Relaxed structures from a DFT study of interstitial H in amorphous In-Ga-Zn oxide (In:Ga:Zn = 3:2:1)

They can include metastable forms and reference structures, such as a clean host or a free molecule. Learned potentials proposed many of the starting structures, and made any amorphous part.

A periodic cell (Ga24HIn36O102Zn12, charge -1), relaxed in r2SCAN:
175
Lattice="13.0718 0 0 0 13.0718 0 0 0 13.0718" pbc="T T T"
O 6.152 2.254 0.017
In 1.288 6.583 0.051
In 2.26 12.702 0.241
O 9.008 1.551 0.307
O 3.568 2.642 0.31
O 9.524 6.666 0.292
O 2.266 10.604 0.303
In 12.614 2.65 0.379
O 10.99 3.89 0.394
Ga 5.917 8.938 0.426
O 4.442 13.026 0.372
Ga 11.106 5.715 0.529
Zn 9.731 8.557 0.613
Zn 9.153 3.444 0.736
H 3.901 7.732 0.736
O 7.827 9.232 0.708
O 6.585 6.261 0.82
O 11.74 0.93 1.245
Ga 4.83 1.601 1.179
Ga 2.3 3.686 1.191
O 2.878 5.466 1.243
Ga 1.114 9.462 1.183
Ga 5.532 11.861 1.383
O 7.278 12.42 1.41
O 12.711 10.616 1.678
O 0.942 7.716 1.756
O 1.93 0.214 2.231
O 0.545 3.259 2.166
O 5.625 8.866 2.244
O 11.536 5.99 2.284
O 8.581 4.022 2.495
O 9.86 9.031 2.548
O 4.331 11.27 2.563
In 7.138 5.505 2.68
O 5.124 1.177 2.925
O 2.981 3.378 2.959
In 7.66 9.092 2.982
O 2.023 9.818 2.987
Ga 11.441 0.688 3.051
O 10.309 12.331 3.074
Zn 8.331 12.722 3.064
Ga 4.003 9.348 3.172
In 11.255 10.41 3.23
In 3.325 5.599 3.417
O 8.314 7.002 3.421
In 1.187 11.708 3.355
In 12.569 4.63 3.496
O 11.023 2.45 3.604
O 5.425 4.905 3.635
In 1.459 1.915 3.657
In 10.488 7.196 3.701
O 3.308 7.647 3.658
Ga 9.234 2.906 3.771
O 7.654 11.075 3.818
O 8.147 1.427 3.874
In 1.154 7.95 3.873
O 12.985 0.526 4.077
O 1.203 5.807 4.145
O 12.135 8.544 4.135
In 4.289 12.433 4.229
In 4.519 2.74 4.268
O 12.657 11.156 4.627
O 3.084 1.276 4.845
O 4.426 10.069 4.828
O 11.227 5.499 4.881
O 0.281 3.282 5.091
O 7.274 8.837 5.086
O 2.379 11.732 5.191
O 3.467 4.588 5.383
Zn 7.979 7.142 5.537
O 9.438 3.134 5.645
Ga 7.844 10.597 5.577
In 11.503 2.461 5.82
In 7.537 1.702 5.85
O 5.807 2.925 5.877
In 5.471 5.151 5.945
O 9.836 7.545 5.869
Zn 12.565 9.571 5.897
Zn 2.789 9.874 5.898
Ga 12.695 12.604 5.92
O 7.518 5.404 6.05
O 1.293 8.665 6.049
O 11.057 0.429 6.128
In 1.474 4.859 6.067
Zn 5.538 9.072 6.067
O 5.012 12.967 6.123
O 9.583 10.476 6.196
O 5.073 7.181 6.25
O 7.912 12.762 6.334
Ga 11.316 6.455 6.484
In 2.869 0.107 6.669
O 0.827 0.666 6.788
O 6.618 10.531 7.014
O 12.415 11.183 7.141
O 12.977 5.746 7.155
O 11.863 8.214 7.225
Ga 6.291 12.294 7.244
In 8.739 4.347 7.297
In 9.84 12.241 7.267
O 3.905 9.24 7.479
In 9.862 8.895 7.629
O 7.986 2.442 7.768
Ga 4.162 7.307 7.823
O 11.906 2.69 7.917
O 2.005 3.958 7.874
O 10.342 5.568 7.879
O 4.868 5.196 8.062
In 0.667 7.829 8.072
O 3.15 1.504 8.197
In 0.901 2.183 8.238
In 4.006 3.34 8.348
O 2.467 6.771 8.314
O 8.076 8.215 8.512
O 3.145 11.977 8.469
O 6.532 0.025 8.879
Ga 3.866 10.343 8.938
O 10.347 10.597 8.911
Ga 12.175 11.056 8.95
O 9.351 0.168 9.023
In 11.954 4.751 8.996
Ga 6.979 1.798 9.15
O 8.065 4.92 9.3
O 5.169 7.47 9.409
In 10.818 1.506 9.53
Zn 8.999 6.742 9.49
O 12.216 12.849 9.501
O 5.737 3.111 9.557
O 0.059 6.519 9.729
O 0.044 9.639 9.694
Ga 3.055 0.308 9.759
In 1.892 5.36 9.826
In 6.09 5.543 9.796
O 10.488 7.871 9.901
O 5.422 10.6 9.912
Zn 8.017 12.145 9.932
O 10.458 3.531 10.011
O 0.403 3.688 10.025
O 1.359 1.169 10.061
In 6.728 8.849 10.102
O 2.822 9.329 10.056
O 3.041 3.558 10.45
Ga 8.784 3.802 10.634
Zn 9.862 9.6 10.595
O 4.521 0.948 10.715
O 8.025 2.095 10.69
Zn 3.795 7.942 10.855
O 8.114 10.362 10.855
O 7.598 6.929 10.951
Ga 13.059 0.265 11.13
In 12.213 7.939 11.113
O 2.836 12.1 11.222
Ga 1.536 2.781 11.279
In 1.536 10.31 11.312
In 5.063 12.09 11.418
In 4.787 2.921 11.538
O 2.715 6.432 11.52
O 11.495 1.288 11.617
O 5.336 4.958 11.643
O 7.17 12.748 11.656
O 5.457 8.185 11.919
O 0.092 11.742 11.996
O 8.35 4.395 12.287
O 10.873 9.281 12.289
Ga 7.524 1.331 12.354
O 0.748 8.649 12.363
O 1.027 1.316 12.505
O 12.386 6.296 12.46
Ga 7.904 6.167 12.588
O 1.153 3.962 12.734
In 8.037 11.186 12.899
O 10.038 11.868 12.859
Ga 10.485 0.535 13.03
In 4.54 6.244 13.031
O 5.732 10.735 12.972
Zn 11.753 10.869 13.022

A periodic cell (Ga24HIn36O102Zn12, charge -1), relaxed in HSE06:
175
Lattice="13.0718 0 0 0 13.0718 0 0 0 13.0718" pbc="T T T"
O 6.13 2.248 0.005
In 1.289 6.617 0.053
In 2.209 12.686 0.242
O 9 1.567 0.276
O 3.565 2.668 0.302
O 9.538 6.672 0.275
O 2.279 10.6 0.315
In 12.613 2.664 0.389
O 11.006 3.912 0.373
Ga 5.919 8.966 0.427
O 4.407 13.024 0.388
Ga 11.13 5.736 0.495
Zn 9.73 8.568 0.595
Zn 9.172 3.453 0.731
H 3.93 7.721 0.726
O 7.828 9.257 0.713
O 6.601 6.214 0.82
O 11.718 0.959 1.245
Ga 4.805 1.605 1.164
Ga 2.296 3.705 1.186
O 2.889 5.474 1.243
Ga 1.117 9.469 1.191
Ga 5.524 11.88 1.388
O 7.274 12.411 1.423
O 12.711 10.607 1.689
O 0.951 7.722 1.759
O 1.904 0.181 2.237
O 0.539 3.259 2.168
O 5.629 8.869 2.239
O 11.555 5.991 2.255
O 8.587 4.004 2.504
O 9.874 9.019 2.546
O 4.374 11.275 2.605
In 7.152 5.487 2.682
O 5.094 1.195 2.912
Ga 11.452 0.666 3.046
O 2.965 3.373 2.95
In 7.667 9.076 2.973
O 2.027 9.818 2.996
O 10.331 12.307 3.07
Zn 8.346 12.7 3.075
Ga 4.009 9.343 3.182
In 11.267 10.394 3.229
In 3.342 5.6 3.404
O 8.329 6.988 3.405
In 1.18 11.688 3.384
In 12.577 4.644 3.483
In 1.445 1.894 3.631
O 11.013 2.405 3.628
O 5.431 4.928 3.627
O 3.306 7.635 3.63
In 10.506 7.201 3.665
Ga 9.239 2.886 3.779
O 7.712 11.033 3.821
O 8.153 1.414 3.883
In 1.166 7.931 3.857
O 12.985 0.51 4.082
O 1.214 5.787 4.134
O 12.146 8.537 4.127
In 4.247 12.477 4.217
In 4.496 2.746 4.255
O 12.647 11.145 4.645
O 3.065 1.277 4.834
O 11.222 5.524 4.835
O 4.407 10.035 4.84
O 0.252 3.262 5.06
O 7.264 8.806 5.071
O 2.38 11.733 5.203
O 3.479 4.575 5.359
Zn 8.006 7.121 5.513
Ga 7.848 10.542 5.573
O 9.454 3.122 5.654
In 7.527 1.721 5.838
In 11.504 2.408 5.82
O 5.819 2.932 5.812
In 5.472 5.14 5.946
O 9.842 7.557 5.883
Zn 12.595 9.552 5.905
Zn 2.793 9.863 5.916
In 1.483 4.77 6.013
O 1.315 8.608 6.013
Ga 12.713 12.563 5.965
O 7.515 5.398 6.061
Zn 5.53 9.051 6.062
O 4.988 12.962 6.105
O 11.081 0.384 6.192
O 9.568 10.477 6.233
O 5.062 7.16 6.268
O 7.894 12.797 6.33
Ga 11.293 6.439 6.452
In 2.873 0.11 6.679
O 0.839 0.665 6.788
O 6.607 10.542 6.98
O 12.992 5.716 7.074
O 11.882 8.188 7.222
O 12.571 11.134 7.182
Ga 6.28 12.301 7.213
In 8.734 4.343 7.296
In 9.77 12.255 7.275
O 3.896 9.228 7.509
In 9.884 8.893 7.652
O 7.941 2.466 7.753
O 1.984 3.925 7.84
O 10.372 5.519 7.84
Ga 4.178 7.302 7.846
O 11.926 2.671 7.911
In 0.689 7.62 7.898
O 4.888 5.173 8.062
O 3.158 1.507 8.205
In 0.906 2.164 8.241
In 3.965 3.363 8.39
O 2.501 6.729 8.353
O 8.085 8.259 8.543
O 3.157 11.986 8.476
O 6.524 0.032 8.849
O 10.356 10.626 8.878
O 9.342 0.178 9.034
In 11.953 4.719 8.976
Ga 3.853 10.345 8.959
Ga 12.177 11.085 8.963
Ga 6.951 1.804 9.137
O 8.071 4.939 9.299
O 5.18 7.463 9.426
In 10.824 1.492 9.53
Zn 8.979 6.781 9.525
O 12.219 12.873 9.524
O 5.708 3.104 9.563
O 0.043 6.518 9.67
Ga 3.053 0.312 9.766
In 6.091 5.541 9.798
In 1.868 5.384 9.884
O 10.494 7.898 9.879
O 13.031 9.767 9.897
O 5.412 10.606 9.931
Zn 7.979 12.162 9.94
O 10.446 3.509 9.976
O 0.407 3.718 10.028
O 1.36 1.189 10.071
In 6.723 8.863 10.123
O 2.817 9.356 10.095
O 3.026 3.582 10.457
Ga 8.781 3.797 10.616
Zn 9.876 9.637 10.585
O 4.512 0.948 10.729
O 7.994 2.109 10.673
Zn 3.796 7.963 10.874
O 8.115 10.376 10.866
O 7.586 6.928 10.967
In 12.237 7.987 11.073
Ga 13.06 0.292 11.151
O 2.825 12.113 11.231
Ga 1.525 2.801 11.288
In 1.52 10.332 11.34
In 5.037 12.092 11.437
In 4.777 2.925 11.536
O 2.704 6.451 11.537
O 11.486 1.298 11.615
O 5.318 4.962 11.631
O 7.149 12.759 11.667
O 5.47 8.206 11.926
O 0.147 11.831 12.11
Ga 7.51 1.348 12.338
O 8.372 4.396 12.269
O 10.877 9.3 12.282
O 12.401 6.336 12.427
O 0.754 8.66 12.385
O 1.023 1.359 12.511
Ga 7.918 6.157 12.59
O 1.142 3.981 12.742
In 8.033 11.208 12.902
O 10.032 11.885 12.863
Ga 10.478 0.55 13.024
In 4.561 6.236 13.039
O 5.725 10.756 12.982
Zn 11.76 10.884 13.017

A periodic cell (Ga24HIn36O102Zn12, charge +1), relaxed in r2SCAN:
175
Lattice="13.0718 0 0 0 13.0718 0 0 0 13.0718" pbc="T T T"
O 6.149 2.224 0.013
In 2.219 12.67 0.249
O 9.007 1.529 0.344
O 3.595 2.671 0.306
O 2.293 10.559 0.341
In 12.609 2.651 0.405
O 9.475 6.643 0.392
Ga 5.956 8.906 0.42
O 4.435 12.997 0.368
O 11.007 3.9 0.503
Ga 11.082 5.727 0.541
Zn 9.717 8.544 0.593
O 7.82 9.193 0.628
Zn 9.165 3.418 0.776
O 6.529 6.155 0.881
Ga 1.108 9.406 1.145
Ga 4.824 1.579 1.166
Ga 2.329 3.686 1.207
O 11.748 0.91 1.258
O 3.012 5.472 1.282
Ga 5.531 11.801 1.332
O 7.283 12.302 1.411
O 1.216 7.631 1.718
O 12.707 10.527 1.69
O 0.59 3.247 2.174
O 5.659 8.94 2.246
O 1.963 0.166 2.257
O 11.654 6.079 2.253
H 2.841 7.545 2.353
O 8.61 4.016 2.539
O 9.819 9.031 2.535
O 4.325 11.304 2.564
In 7.161 5.479 2.745
O 5.129 1.167 2.922
O 3.015 3.344 2.974
In 7.658 9.106 3.028
O 2.022 9.741 3.035
Ga 11.436 0.67 3.061
Ga 4.038 9.473 3.112
O 10.297 12.315 3.058
Zn 8.312 12.69 3.067
O 3.421 7.569 3.16
In 11.215 10.403 3.237
In 1.157 11.656 3.344
In 12.592 4.621 3.462
In 3.378 5.459 3.482
O 8.284 7.019 3.472
O 11.045 2.43 3.624
In 1.466 1.877 3.665
O 5.459 4.857 3.716
In 10.457 7.172 3.671
Ga 9.255 2.881 3.8
O 8.168 1.393 3.907
In 1.022 7.929 3.87
O 7.651 11.063 3.89
O 12.992 0.485 4.069
O 1.289 5.823 4.132
O 12.088 8.534 4.113
In 4.239 12.537 4.186
In 4.582 2.714 4.298
O 12.631 11.13 4.637
O 11.247 5.476 4.822
O 4.398 9.971 4.818
O 3.108 1.279 4.864
O 0.298 3.276 5.063
O 7.269 8.851 5.171
O 2.373 11.73 5.159
O 3.501 4.527 5.441
Zn 8.019 7.171 5.638
O 9.457 3.131 5.666
Ga 7.869 10.594 5.654
In 11.52 2.451 5.842
O 9.896 7.535 5.847
In 7.607 1.674 5.892
O 5.846 2.882 5.929
Zn 12.592 9.589 5.912
Zn 2.768 9.891 5.875
Ga 12.701 12.6 5.922
In 5.508 5.118 6.023
O 1.322 8.605 5.955
Zn 5.51 9.015 6.029
O 11.056 0.411 6.136
In 1.496 4.786 6.055
O 7.534 5.426 6.111
O 4.966 7.146 6.204
O 9.615 10.449 6.219
O 4.955 12.819 6.154
Ga 11.34 6.41 6.433
O 7.874 12.674 6.36
In 2.834 0.088 6.681
O 0.812 0.715 6.751
O 13.033 5.755 7.083
O 11.935 8.205 7.196
O 6.661 10.454 7.246
O 12.528 11.184 7.174
In 8.77 4.363 7.343
In 9.851 12.227 7.288
Ga 6.255 12.262 7.295
O 3.883 9.251 7.47
In 9.974 8.858 7.645
O 8.048 2.446 7.789
O 10.423 5.523 7.825
O 11.936 2.706 7.938
O 2.014 3.969 7.906
Ga 4.184 7.307 7.855
In 0.713 7.671 7.942
O 4.883 5.268 8.142
O 3.131 1.501 8.203
In 0.916 2.178 8.262
O 8.105 8.105 8.308
In 4.009 3.353 8.371
O 2.512 6.76 8.362
O 2.938 11.966 8.48
O 6.543 0.039 8.887
Ga 3.668 10.345 8.928
O 10.362 10.633 8.874
O 9.381 0.223 9.004
In 11.946 4.753 9.039
Ga 12.189 11.112 8.973
Ga 6.997 1.809 9.136
O 8.094 4.996 9.347
In 6.731 9.31 9.266
O 5.229 7.659 9.424
O 5.734 3.075 9.502
In 10.842 1.541 9.554
O 12.218 12.881 9.558
O 0.054 6.539 9.698
Zn 8.877 6.863 9.683
Ga 2.996 0.302 9.769
In 1.901 5.352 9.841
In 6.129 5.699 9.831
O 10.431 7.947 9.821
O 5.259 10.685 9.829
O 13.018 9.758 9.886
Zn 8.071 12.262 9.944
O 10.45 3.55 10.032
O 1.342 1.201 10.104
O 0.408 3.726 10.076
O 2.729 9.279 10.072
O 3.054 3.556 10.475
Zn 9.842 9.692 10.585
O 4.488 0.92 10.694
O 8.018 2.109 10.698
Ga 8.771 3.821 10.656
O 8.049 10.407 10.653
Zn 3.794 7.975 10.902
In 12.184 7.994 11.049
O 7.47 6.977 11.088
Ga 13.059 0.305 11.183
O 2.806 12.088 11.239
Ga 1.548 2.827 11.321
In 1.498 10.317 11.358
In 5.041 12.1 11.41
In 4.823 2.859 11.486
O 2.731 6.373 11.546
O 5.425 4.863 11.58
O 11.499 1.327 11.658
O 7.163 12.751 11.662
O 0.152 11.844 12.163
O 8.384 4.378 12.331
O 10.831 9.296 12.262
Ga 7.542 1.333 12.361
O 12.281 6.317 12.385
O 0.702 8.627 12.402
O 1.05 1.405 12.548
O 4.749 7.951 12.58
Ga 7.873 6.125 12.651
O 1.169 4.073 12.786
In 8.021 11.146 12.821
O 10.025 11.861 12.793
O 5.722 10.676 12.894
Ga 10.486 0.521 13.046
In 4.546 5.952 13.037
In 1.199 6.487 13.021
Zn 11.747 10.867 13.023

A periodic cell (Ga24HIn36O102Zn12, charge +1), relaxed in HSE06:
175
Lattice="13.0718 0 0 0 13.0718 0 0 0 13.0718" pbc="T T T"
O 6.13 2.22 -0.001
O 8.999 1.535 0.311
O 3.587 2.675 0.307
O 2.282 10.572 0.346
In 2.198 12.671 0.254
In 12.614 2.655 0.431
O 9.489 6.636 0.374
Ga 5.96 8.928 0.423
O 4.42 12.992 0.387
O 11.022 3.906 0.485
Ga 11.1 5.731 0.525
Zn 9.708 8.542 0.579
O 7.819 9.216 0.62
Zn 9.181 3.416 0.774
O 6.548 6.099 0.888
Ga 1.105 9.415 1.148
Ga 4.814 1.581 1.156
Ga 2.335 3.703 1.206
O 11.724 0.928 1.255
O 3.041 5.473 1.283
Ga 5.53 11.804 1.339
O 7.283 12.285 1.423
O 1.231 7.64 1.714
O 12.702 10.519 1.686
O 0.584 3.252 2.186
O 11.662 6.074 2.239
O 5.671 8.945 2.247
O 1.954 0.148 2.264
H 2.839 7.546 2.343
O 8.607 3.99 2.547
O 9.827 9.019 2.536
O 4.37 11.308 2.611
In 7.171 5.456 2.754
O 5.104 1.198 2.917
O 3 3.36 2.976
In 7.668 9.091 3.03
O 2.026 9.743 3.034
Ga 11.445 0.649 3.057
O 3.421 7.569 3.143
Ga 4.047 9.471 3.121
O 10.318 12.291 3.059
Zn 8.327 12.663 3.08
In 11.23 10.388 3.224
In 1.168 11.646 3.368
In 12.612 4.647 3.462
In 3.388 5.471 3.477
O 8.297 7.003 3.458
O 11.034 2.385 3.647
In 1.453 1.876 3.658
O 5.459 4.878 3.719
In 10.472 7.176 3.652
Ga 9.257 2.857 3.807
O 8.169 1.376 3.917
In 1.032 7.929 3.861
O 7.692 11.024 3.901
O 12.999 0.476 4.067
O 1.298 5.826 4.126
O 12.103 8.53 4.097
In 4.211 12.599 4.164
In 4.563 2.739 4.289
O 12.634 11.123 4.636
O 11.252 5.499 4.791
O 4.383 9.907 4.832
O 3.093 1.302 4.86
O 0.279 3.271 5.051
O 7.267 8.821 5.166
O 2.396 11.738 5.158
O 3.501 4.541 5.43
Zn 8.044 7.144 5.613
O 9.466 3.118 5.672
Ga 7.866 10.551 5.66
In 11.517 2.42 5.841
In 7.59 1.683 5.881
O 5.854 2.891 5.876
O 9.905 7.538 5.851
O 1.332 8.581 5.939
Zn 12.612 9.577 5.912
Zn 2.774 9.884 5.892
Ga 12.719 12.576 5.942
In 1.498 4.745 6.032
In 5.502 5.109 6.042
Zn 5.509 8.976 6.025
O 7.523 5.419 6.129
O 4.947 12.826 6.127
O 11.081 0.384 6.176
O 4.961 7.124 6.247
O 9.597 10.449 6.255
Ga 11.335 6.399 6.416
O 7.867 12.696 6.353
In 2.849 0.093 6.685
O 0.832 0.705 6.747
O 13.043 5.739 7.032
O 11.943 8.189 7.192
O 6.65 10.465 7.228
O 12.626 11.155 7.183
In 8.763 4.356 7.341
In 9.813 12.236 7.285
Ga 6.25 12.273 7.264
O 3.872 9.246 7.501
In 9.992 8.856 7.655
O 8.003 2.463 7.77
O 10.444 5.475 7.79
O 11.956 2.684 7.932
O 1.99 3.955 7.894
Ga 4.181 7.309 7.887
In 0.718 7.597 7.877
O 3.131 1.51 8.206
O 4.884 5.254 8.16
In 0.922 2.16 8.254
O 8.116 8.152 8.335
In 3.964 3.376 8.421
O 2.513 6.763 8.406
O 2.964 11.982 8.486
O 6.535 0.05 8.857
Ga 3.67 10.354 8.947
O 10.39 10.646 8.851
O 9.384 0.224 9.002
In 11.942 4.728 9.025
Ga 12.209 11.12 8.962
Ga 6.964 1.82 9.12
O 8.092 5.003 9.343
In 6.729 9.339 9.264
O 5.243 7.66 9.438
In 10.853 1.522 9.543
O 5.697 3.065 9.51
O 12.235 12.889 9.55
O 0.027 6.537 9.663
Zn 8.856 6.897 9.705
Ga 2.993 0.312 9.775
In 6.129 5.697 9.842
O 10.433 7.958 9.816
O 5.265 10.699 9.839
In 1.869 5.376 9.877
O 12.999 9.802 9.948
Zn 8.043 12.288 9.944
O 10.437 3.525 9.993
O 1.34 1.22 10.107
O 0.402 3.756 10.087
O 2.753 9.316 10.122
O 3.031 3.575 10.488
Ga 8.77 3.812 10.633
Zn 9.854 9.72 10.569
O 8.055 10.427 10.647
O 4.478 0.921 10.709
O 7.988 2.115 10.677
Zn 3.801 7.979 10.92
In 12.187 8.011 11.033
O 7.465 6.948 11.106
Ga 13.057 0.315 11.183
Ga 1.526 2.844 11.329
O 2.795 12.106 11.251
In 1.491 10.331 11.376
In 5.022 12.105 11.424
In 4.803 2.863 11.49
O 11.487 1.314 11.64
O 5.391 4.867 11.572
O 2.711 6.39 11.558
O 7.145 12.758 11.671
O 0.159 11.87 12.182
Ga 7.529 1.35 12.341
O 8.405 4.363 12.313
O 10.827 9.301 12.253
O 12.295 6.343 12.377
O 0.694 8.642 12.409
O 1.032 1.423 12.548
O 4.777 7.939 12.593
Ga 7.886 6.098 12.658
O 1.162 4.079 12.804
In 8.019 11.166 12.821
O 10.017 11.868 12.798
O 5.71 10.688 12.899
Ga 10.479 0.529 13.032
In 1.197 6.521 13.02
Zn 11.746 10.868 13.011
In 4.571 5.953 13.053

A periodic cell (Ga24HIn36O102Zn12, charge +1), relaxed in r2SCAN:
175
Lattice="13.0718 0 0 0 13.0718 0 0 0 13.0718" pbc="T T T"
O 6.143 2.212 0.008
In 2.207 12.659 0.248
O 8.996 1.512 0.342
O 3.598 2.689 0.31
O 2.263 10.553 0.325
In 12.605 2.641 0.397
O 10.988 3.87 0.4
O 9.463 6.635 0.359
Ga 5.944 8.899 0.425
O 4.416 12.993 0.36
Ga 11.062 5.695 0.482
Zn 9.703 8.533 0.577
O 7.814 9.193 0.635
Zn 9.158 3.403 0.763
O 6.514 6.139 0.852
Ga 4.815 1.574 1.164
Ga 2.328 3.699 1.221
Ga 1.105 9.393 1.163
O 11.743 0.895 1.252
O 2.985 5.507 1.278
Ga 5.509 11.796 1.328
O 7.262 12.309 1.391
O 0.961 7.632 1.746
O 12.677 10.536 1.696
O 0.571 3.215 2.169
O 11.547 5.98 2.232
O 5.65 8.856 2.25
O 1.927 0.137 2.255
O 8.637 4.018 2.531
O 4.324 11.237 2.542
O 9.815 8.974 2.554
In 7.134 5.438 2.705
H 12.38 8.027 2.782
O 5.112 1.145 2.914
Ga 11.421 0.651 3.049
O 2.997 3.363 2.978
In 7.637 9.076 3.031
O 2.036 9.748 2.985
O 10.257 12.32 3.042
Zn 8.268 12.7 3.046
Ga 4.042 9.362 3.153
In 11.142 10.416 3.206
In 1.112 11.613 3.333
In 12.603 4.609 3.452
In 3.421 5.533 3.457
O 8.208 6.991 3.462
In 1.457 1.841 3.645
O 11.038 2.393 3.628
In 10.32 7.015 3.647
O 3.454 7.597 3.602
O 5.466 4.809 3.7
O 12.213 8.294 3.713
Ga 9.253 2.867 3.795
O 8.145 1.395 3.895
In 1.361 7.864 3.881
O 7.664 11.047 3.866
O 12.977 0.393 4.064
O 1.28 5.741 4.12
In 4.225 12.448 4.184
In 4.558 2.702 4.285
O 12.554 11.005 4.64
O 3.099 1.239 4.834
O 11.208 5.396 4.813
O 4.431 10.083 4.819
O 0.288 3.226 5.046
O 7.286 8.856 5.173
O 2.296 11.709 5.175
O 3.528 4.527 5.436
Ga 7.875 10.602 5.638
O 9.45 3.102 5.663
In 11.514 2.438 5.844
Zn 7.993 7.203 5.765
O 9.922 7.528 5.777
In 7.579 1.671 5.881
O 5.828 2.868 5.925
Zn 2.806 9.915 5.899
Ga 12.713 12.603 5.911
In 1.513 4.724 6.018
In 5.524 5.109 6.01
O 1.36 8.601 5.953
Zn 5.504 9.034 6.001
Zn 12.756 9.665 6.021
O 11.061 0.388 6.145
O 7.556 5.416 6.116
O 4.935 12.812 6.149
O 9.627 10.46 6.203
O 5.104 7.16 6.277
O 7.856 12.666 6.34
Ga 11.345 6.378 6.391
In 2.819 0.096 6.668
O 0.805 0.758 6.724
O 13.038 5.735 7.031
O 11.972 8.218 7.101
O 6.671 10.454 7.242
O 12.691 11.226 7.206
In 8.781 4.339 7.342
In 9.814 12.241 7.285
Ga 6.234 12.254 7.287
O 3.891 9.246 7.467
In 10.017 8.865 7.612
O 8.045 2.427 7.782
O 10.427 5.534 7.808
O 11.925 2.709 7.937
O 2.004 3.968 7.901
Ga 4.211 7.299 7.862
In 0.728 7.606 7.895
O 4.888 5.259 8.138
O 3.129 1.503 8.195
O 8.132 8.096 8.238
In 0.909 2.18 8.268
In 4.007 3.355 8.358
O 2.536 6.755 8.372
O 2.948 11.97 8.468
O 10.4 10.646 8.828
O 6.535 0.036 8.873
Ga 3.674 10.347 8.925
O 9.371 0.215 9.013
In 11.942 4.742 9.031
Ga 12.215 11.143 8.975
Ga 6.988 1.804 9.131
In 6.745 9.296 9.236
O 8.101 4.987 9.334
O 5.247 7.661 9.429
O 5.731 3.072 9.499
O 12.22 12.909 9.548
In 10.829 1.54 9.557
Zn 8.895 6.861 9.639
O 0.047 6.534 9.661
Ga 3 0.303 9.76
In 6.135 5.69 9.821
O 10.449 7.962 9.772
O 5.27 10.679 9.819
In 1.902 5.352 9.854
O 13 9.78 9.905
Zn 8.047 12.252 9.934
O 10.438 3.55 10.018
O 1.348 1.203 10.103
O 0.405 3.726 10.079
O 2.728 9.283 10.06
O 3.051 3.557 10.472
Zn 9.863 9.702 10.555
O 8.063 10.393 10.621
O 4.491 0.917 10.689
O 8.013 2.097 10.695
Ga 8.762 3.813 10.652
Zn 3.79 7.981 10.891
In 12.196 7.993 11.035
O 7.495 6.973 11.051
Ga 13.061 0.313 11.181
O 2.802 12.085 11.229
Ga 1.552 2.83 11.329
In 1.496 10.313 11.355
In 5.029 12.089 11.405
In 4.822 2.859 11.484
O 5.417 4.868 11.569
O 2.718 6.383 11.552
O 11.49 1.318 11.656
O 7.154 12.736 11.651
O 10.825 9.285 12.249
O 0.142 11.846 12.153
O 8.364 4.367 12.324
Ga 7.532 1.317 12.357
O 12.284 6.314 12.365
O 0.713 8.615 12.386
O 1.048 1.4 12.545
O 4.767 7.947 12.549
Ga 7.857 6.12 12.624
O 1.168 4.067 12.795
In 8.009 11.138 12.814
O 10.015 11.846 12.788
O 5.719 10.666 12.891
Ga 10.478 0.508 13.04
In 4.52 5.957 13.019
Zn 11.747 10.859 13.005
In 1.198 6.509 13.058
